Relaxed crystal structures

Sr3Cu2O5 (Immm), relaxed in r2SCAN+U:
{"group": "Immm", "cell": {"a": 3.474, "b": 3.923, "c": 20.529}, "sites": [["Sr", "2a", 0, 0, 0], ["Sr", "4i", 0, 0, 0.1862], ["Cu", "4i", 0, 0, 0.4042], ["O", "2c", 0.5, 0.5, 0], ["O", "4i", 0, 0, 0.3087], ["O", "4j", 0.5, 0, 0.0955]]}

Cu2Ta4O11 (C2/c), relaxed in r2SCAN+U:
{"group": "C2/c", "cell": {"a": 10.655, "b": 6.32, "c": 14.185, "beta": 118.95}, "sites": [["Ta", "4a", 0, 0, 0], ["Ta", "4e", 0, 0.8564, 0.25], ["Ta", "8f", 0.1816, 0.3227, 0.2479], ["Cu", "4b", 0, 0.5, 0], ["Cu", "4d", 0.25, 0.75, 0], ["O", "4e", 0, 0.2815, 0.25], ["O", "8f", 0.3713, 0.1326, 0.2501], ["O", "8f", 0.1828, 0.0094, 0.2766], ["O", "8f", 0.932, 0.9119, 0.0983], ["O", "8f", 0.0811, 0.2637, 0.0902], ["O", "8f", 0.1859, 0.8516, 0.0939]]}

Lu2Cu2O5 (Pna21), relaxed in r2SCAN+U:
{"group": "Pna2_1", "cell": {"a": 10.694, "b": 3.401, "c": 12.355}, "sites": [["Lu", "4a", 0.208, 0.2185, 0], ["Lu", "4a", 0.0422, 0.2183, 0.3295], ["Cu", "4a", 0.9892, 0.6585, 0.1123], ["Cu", "4a", 0.2613, 0.6539, 0.2167], ["O", "4a", 0.1742, 0.7199, 0.3568], ["O", "4a", 0.3216, 0.7151, 0.0657], ["O", "4a", 0.1247, 0.3181, 0.1647], ["O", "4a", 0.4289, 0.7801, 0.263], ["O", "4a", 0.424, 0.2252, 0.4721]]}

Cu3MoO6 (Pa-3), relaxed in r2SCAN+U:
{"group": "Pa-3", "cell": {"a": 9.784}, "sites": [["Mo", "8c", 0.1146, 0.1146, 0.1146], ["Cu", "24d", 0.4026, 0.247, 0.1398], ["O", "24d", 0.2197, 0.303, 0.0892], ["O", "24d", 0.0562, 0.9622, 0.1952]]}

Cu2Nb4O11 (C2/c), relaxed in r2SCAN+U:
{"group": "C2/c", "cell": {"a": 10.634, "b": 6.356, "c": 14.166, "beta": 118.81}, "sites": [["Nb", "4a", 0, 0, 0], ["Nb", "4e", 0, 0.8532, 0.25], ["Nb", "8f", 0.1814, 0.3233, 0.2473], ["Cu", "4b", 0, 0.5, 0], ["Cu", "4d", 0.25, 0.75, 0], ["O", "4e", 0, 0.2878, 0.25], ["O", "8f", 0.3717, 0.1343, 0.2501], ["O", "8f", 0.1829, 0.0115, 0.2765], ["O", "8f", 0.9326, 0.9142, 0.0988], ["O", "8f", 0.0809, 0.2653, 0.0895], ["O", "8f", 0.1866, 0.8528, 0.0939]]}

Cu2Ta4O11 (R-3c), relaxed in r2SCAN+U:
{"group": "R-3c", "cell": {"a": 6.214, "c": 36.698}, "sites": [["Ta", "6b", 0, 0, 0], ["Ta", "18e", 0.3588, 0, 0.25], ["Cu", "12c", 0, 0, 0.3458], ["O", "18e", 0.7567, 0, 0.25], ["O", "12c", 0, 0, 0.0907], ["O", "36f", 0.2293, 0.2905, 0.0308]]}
